Relaxed surfaces of NiAl (Pm-3m)

Miller indices refer to the conventional cell with roughly a = 2.9 Å. A slab's termination, or an adsorbate's site, needn't be the most stable one. Unless it was free, the lattice is the bulk crystal's, which may come from another functional.

A (110) slab (8 Al and 8 Ni atoms), relaxed in PBEsol:
16
Lattice="2.8623 0 0 0 4.0479 0 0 0 28.1476" pbc="T T F"
Al 1.431 0 6.908
Ni 0 2.024 7.095
Ni 0 0 9.03
Al 1.431 2.024 9.007
Al 1.431 0 11.04
Ni 0 2.024 11.026
Ni 0 0 13.06
Al 1.431 2.024 13.061
Al 1.431 0 15.086
Ni 0 2.024 15.087
Ni 0 0 17.122
Al 1.431 2.024 17.108
Al 1.431 0 19.14
Ni 0 2.024 19.117
Ni 0 0 21.053
Al 1.431 2.024 21.24

A (211) slab (26 Al and 26 Ni atoms), relaxed in PBEsol:
52
Lattice="4.9576 0 0 0 8.0958 0 0 0 29.1708" pbc="T T F"
Al 0.8 8.092 7.078
Ni 3.237 8.095 7.279
Al 4.159 2.059 8.071
Al 4.153 6.036 8.076
Ni 1.675 1.941 8.271
Ni 1.668 6.153 8.28
Al 2.508 4.047 9.166
Ni 0.065 4.049 9.268
Al 2.461 0 9.447
Ni 4.927 0 9.43
Al 0.839 2.041 10.495
Ni 3.341 2.062 10.476
Ni 3.327 6.033 10.484
Al 0.829 6.055 10.507
Ni 1.704 4.048 11.62
Al 4.171 4.049 11.63
Ni 1.59 8.094 11.722
Al 4.089 8.093 11.699
Al 2.483 2.029 12.816
Ni 4.956 2.027 12.817
Al 2.463 6.066 12.835
Ni 4.928 6.07 12.841
Ni 3.321 4.048 13.973
Al 0.841 4.051 13.981
Al 0.8 8.092 14.026
Ni 3.27 8.093 14.015
Al 4.158 2.028 15.144
Ni 1.688 2.027 15.156
Ni 1.637 6.071 15.198
Al 4.117 6.069 15.19
Ni 0.029 4.05 16.33
Al 2.495 4.053 16.336
Ni 0.001 8.093 16.353
Al 2.475 8.091 16.355
Ni 3.368 2.026 17.449
Al 0.868 2.026 17.472
Al 0.786 6.07 17.541
Ni 3.253 6.072 17.551
Ni 1.631 4.087 18.687
Al 4.129 4.064 18.664
Ni 1.617 8.057 18.695
Al 4.118 8.079 18.676
Ni 0.031 2.024 19.741
Al 2.496 2.024 19.724
Ni 4.893 6.07 19.903
Al 2.45 6.072 20.005
Ni 3.283 0.083 20.9
Ni 3.289 3.967 20.891
Al 0.804 4.083 21.095
Al 0.799 8.06 21.1
Ni 1.721 2.025 21.892
Al 4.158 2.027 22.092

A (320) slab (30 Al and 30 Ni atoms), relaxed in PBEsol:
60
Lattice="2.8623 0 0 0 20.6402 0 0 0 25.8878" pbc="T T F"
Ni 0 20.618 7.267
Al 1.431 1.935 7.404
Al 1.431 12.531 7.396
Ni 0 3.877 7.922
Ni 0 14.373 7.909
Al 1.431 5.885 8.058
Al 1.431 16.347 8.13
Ni 0 7.827 8.589
Al 1.431 9.822 8.743
Ni 0 18.263 8.667
Al 1.431 20.21 9.087
Ni 0 11.805 9.24
Ni 0 1.569 9.512
Al 1.431 3.552 9.804
Al 1.431 13.886 9.789
Ni 0 5.546 10.155
Ni 0 15.89 10.187
Al 1.431 7.539 10.481
Al 1.431 17.861 10.606
Ni 0 9.55 10.825
Ni 0 19.841 11.085
Al 1.431 11.515 11.263
Al 1.431 1.183 11.454
Ni 0 3.194 11.789
Ni 0 13.502 11.76
Al 1.431 5.172 12.124
Al 1.431 15.488 12.162
Ni 0 7.17 12.455
Ni 0 17.462 12.613
Al 1.431 9.154 12.825
Al 1.431 19.425 13.063
Ni 0 11.117 13.274
Ni 0 0.769 13.433
Al 1.431 13.09 13.726
Al 1.431 2.767 13.764
Ni 0 4.745 14.099
Ni 0 15.077 14.128
Al 1.431 6.756 14.434
Al 1.431 17.064 14.625
Ni 0 8.737 14.802
Ni 0 19.028 15.063
Al 1.431 10.717 15.282
Al 1.431 0.4 15.407
Ni 0 2.392 15.733
Ni 0 12.689 15.701
Al 1.431 4.387 16.084
Al 1.431 14.692 16.099
Ni 0 6.369 16.376
Ni 0 16.774 16.648
Al 1.431 8.368 16.801
Al 1.431 18.756 17.145
Ni 0 10.315 17.221
Ni 0 0.112 17.299
Al 1.431 2.053 17.829
Al 1.431 12.232 17.758
Ni 0 4.061 17.966
Ni 0 14.206 17.978
Al 1.431 6.003 18.483
Al 1.431 16.048 18.492
Ni 0 7.961 18.621

A (320) slab (15 Al and 15 Ni atoms), relaxed in PBEsol with the first 12 atoms held:
30
Lattice="2.8623 0 0 0 10.3201 0 0 0 25.4909" pbc="T T F"
Al 1.431 7.542 10.562
Ni 0 9.526 10.959
Al 1.431 1.191 11.356
Ni 0 3.175 11.753
Al 1.431 5.16 12.15
Ni 0 7.145 12.547
Al 1.431 9.129 12.944
Ni 0 0.794 13.341
Al 1.431 2.778 13.738
Ni 0 4.763 14.135
Al 1.431 6.748 14.532
Ni 0 8.732 14.929
Ni 0 0.067 7.161
Al 1.431 2.014 7.345
Ni 0 3.944 7.903
Al 1.431 5.946 8.093
Ni 0 7.891 8.622
Al 1.431 9.87 8.959
Ni 0 1.58 9.422
Al 1.431 3.573 9.778
Ni 0 5.568 10.174
Al 1.431 0.41 15.309
Ni 0 2.4 15.704
Al 1.431 4.39 16.088
Ni 0 6.458 16.563
Al 1.431 8.426 17.021
Ni 0 0.072 17.191
Al 1.431 1.96 17.778
Ni 0 3.934 17.975
Al 1.431 5.789 18.436

A (211) slab (13 Al and 13 Ni atoms), relaxed in PBEsol:
26
Lattice="4.0479 0 0 0 4.9576 0 0 0 28.0023" pbc="T T F"
Al 0 4.116 7.033
Ni 0 1.586 7.199
Al 2.024 2.488 8.041
Ni 2.024 0.033 8.139
Ni 0 3.292 9.346
Al 0 0.811 9.382
Ni 2.024 1.687 10.482
Al 2.024 4.149 10.472
Al 0 2.473 11.672
Ni 0 4.94 11.68
Al 2.024 0.829 12.827
Ni 2.024 3.306 12.826
Ni 0 1.653 14.001
Al 0 4.131 14.001
Al 2.024 2.476 15.175
Ni 2.024 4.957 15.176
Al 0 0.832 16.331
Ni 0 3.323 16.322
Ni 2.024 1.618 17.52
Al 2.024 4.114 17.53
Al 0 2.494 18.62
Ni 0 0.013 18.656
Ni 2.024 3.272 19.863
Al 2.024 0.817 19.961
Ni 0 1.719 20.803
Al 0 4.147 20.97

A (210) slab (24 Al and 24 Ni atoms), relaxed in PBEsol:
48
Lattice="2.8623 0 0 0 12.8005 0 0 0 29.3406" pbc="T T F"
Al 1.431 12.325 7.072
Ni 0 1.311 7.773
Ni 0 7.573 7.801
Al 1.431 3.254 8.194
Al 1.431 9.491 8.157
Ni 0 11.416 8.834
Ni 0 5.109 8.937
Al 1.431 0.617 9.588
Al 1.431 7.01 9.576
Ni 0 2.569 10.19
Ni 0 8.984 10.21
Al 1.431 4.484 10.809
Al 1.431 10.885 10.804
Ni 0 0.002 11.496
Ni 0 6.399 11.495
Al 1.431 1.927 12.11
Al 1.431 8.328 12.104
Ni 0 3.842 12.739
Ni 0 10.247 12.751
Al 1.431 5.752 13.398
Al 1.431 12.161 13.399
Ni 0 1.29 14.033
Ni 0 7.676 14.014
Al 1.431 3.207 14.67
Al 1.431 9.593 14.67
Ni 0 5.125 15.327
Ni 0 11.51 15.308
Al 1.431 0.639 15.942
Al 1.431 7.049 15.942
Ni 0 2.553 16.59
Ni 0 8.959 16.602
Al 1.431 4.473 17.237
Al 1.431 10.873 17.231
Ni 0 6.401 17.845
Ni 0 12.798 17.844
Al 1.431 1.916 18.536
Al 1.431 8.316 18.531
Ni 0 3.817 19.131
Ni 0 10.231 19.151
Al 1.431 5.791 19.765
Al 1.431 12.184 19.752
Ni 0 7.691 20.404
Ni 0 1.384 20.506
Al 1.431 9.546 21.147
Al 1.431 3.31 21.184
Ni 0 5.228 21.54
Ni 0 11.49 21.568
Al 1.431 0.475 22.268

A (210) slab (12 Al and 12 Ni atoms), relaxed in PBEsol with the first 10 atoms held:
24
Lattice="2.8623 0 0 0 6.4003 0 0 0 28.7006" pbc="T T F"
Al 1.431 0.64 11.47
Ni 0 2.56 12.11
Al 1.431 4.48 12.75
Ni 0 0 13.39
Al 1.431 1.92 14.03
Ni 0 3.84 14.67
Al 1.431 5.76 15.31
Ni 0 1.28 15.95
Al 1.431 3.2 16.59
Ni 0 5.12 17.23
Ni 0 6.393 7.164
Al 1.431 1.907 7.565
Ni 0 3.794 8.291
Al 1.431 5.712 8.902
Ni 0 1.28 9.583
Al 1.431 3.198 10.169
Ni 0 5.126 10.842
Al 1.431 0.64 17.889
Ni 0 2.538 18.52
Al 1.431 4.494 19.118
Ni 0 0.067 19.847
Al 1.431 1.957 20.538
Ni 0 3.868 20.948
Al 1.431 5.63 21.654

A (221) slab (30 Al and 30 Ni atoms), relaxed in PBEsol:
60
Lattice="6.4003 0 0 -2.5601 7.6803 0 0 0 28.2914" pbc="T T F"
Ni 0.162 0.05 7.287
Al 0.654 2.369 7.497
Al -0.62 6.167 7.5
Ni 2.53 0.849 8.07
Ni 1.292 4.685 8.095
Al 3.223 3.197 8.311
Al 1.922 7.044 8.282
Ni 5.078 1.671 8.883
Ni 3.792 5.546 8.895
Al -0.672 4.039 9.277
Al 0.65 0.214 9.476
Ni 1.279 2.585 9.893
Ni 0.018 6.373 9.891
Al 3.196 1.061 10.336
Al 1.931 4.909 10.362
Ni 3.855 3.414 10.742
Ni 2.533 7.245 10.811
Al 5.755 1.921 11.259
Al -1.919 5.755 11.271
Ni 0.004 4.263 11.736
Ni 1.292 0.435 11.798
Al 1.937 2.783 12.24
Al 0.636 6.607 12.263
Ni 3.856 1.279 12.702
Ni 2.577 5.133 12.731
Al 4.484 3.627 13.168
Al 3.199 7.468 13.199
Ni 0.004 2.14 13.64
Ni -1.288 5.967 13.673
Al 1.92 0.64 14.146
Al 0.64 4.48 14.146
Ni 2.568 2.993 14.618
Ni 1.277 6.821 14.651
Al 4.481 1.493 15.093
Al 3.197 5.333 15.123
Ni 6.384 0.001 15.59
Ni 5.103 3.827 15.56
Al 0.644 2.353 16.028
Al -0.657 6.177 16.051
Ni 2.548 0.845 16.493
Ni 1.276 4.697 16.556
Al 3.199 3.205 17.021
Al 1.926 7.039 17.032
Ni 5.147 1.716 17.48
Ni 3.826 5.546 17.549
Al -0.651 4.051 17.93
Al 0.645 0.219 17.955
Ni 1.262 2.587 18.401
Ni 0.001 6.375 18.398
Al 3.19 1.066 18.815
Al 1.952 4.922 19.014
Ni 3.888 3.414 19.397
Ni 2.602 7.29 19.408
Al 5.759 1.916 20.01
Al 4.457 5.764 19.981
Ni 1.31 0.431 20.221
Ni -0.012 4.276 20.196
Al 1.9 2.793 20.791
Al 0.626 6.591 20.795
Ni 3.678 1.23 21.004

A (310) slab (15 Al and 15 Ni atoms), relaxed in PBEsol:
30
Lattice="2.8623 0 0 0 9.0513 0 0 0 26.6519" pbc="T T F"
Al 1.431 8.29 7.035
Ni 0 3.483 7.178
Al 1.431 5.338 7.774
Ni 0 0.932 7.938
Ni 0 7.181 8.666
Al 1.431 2.694 8.87
Ni 0 4.563 9.744
Al 1.431 9.033 9.702
Al 1.431 6.37 10.553
Ni 0 1.78 10.673
Al 1.431 3.626 11.516
Ni 0 8.153 11.538
Ni 0 5.463 12.38
Al 1.431 0.891 12.459
Ni 0 2.715 13.326
Al 1.431 7.241 13.326
Al 1.431 4.539 14.193
Ni 0 9.02 14.272
Al 1.431 1.805 15.136
Ni 0 6.33 15.114
Ni 0 3.651 15.978
Al 1.431 8.112 16.099
Ni 0 0.868 16.908
Al 1.431 5.449 16.95
Al 1.431 2.737 17.782
Ni 0 7.301 17.986
Ni 0 4.499 18.714
Al 1.431 0.092 18.877
Ni 0 1.948 19.474
Al 1.431 6.192 19.616
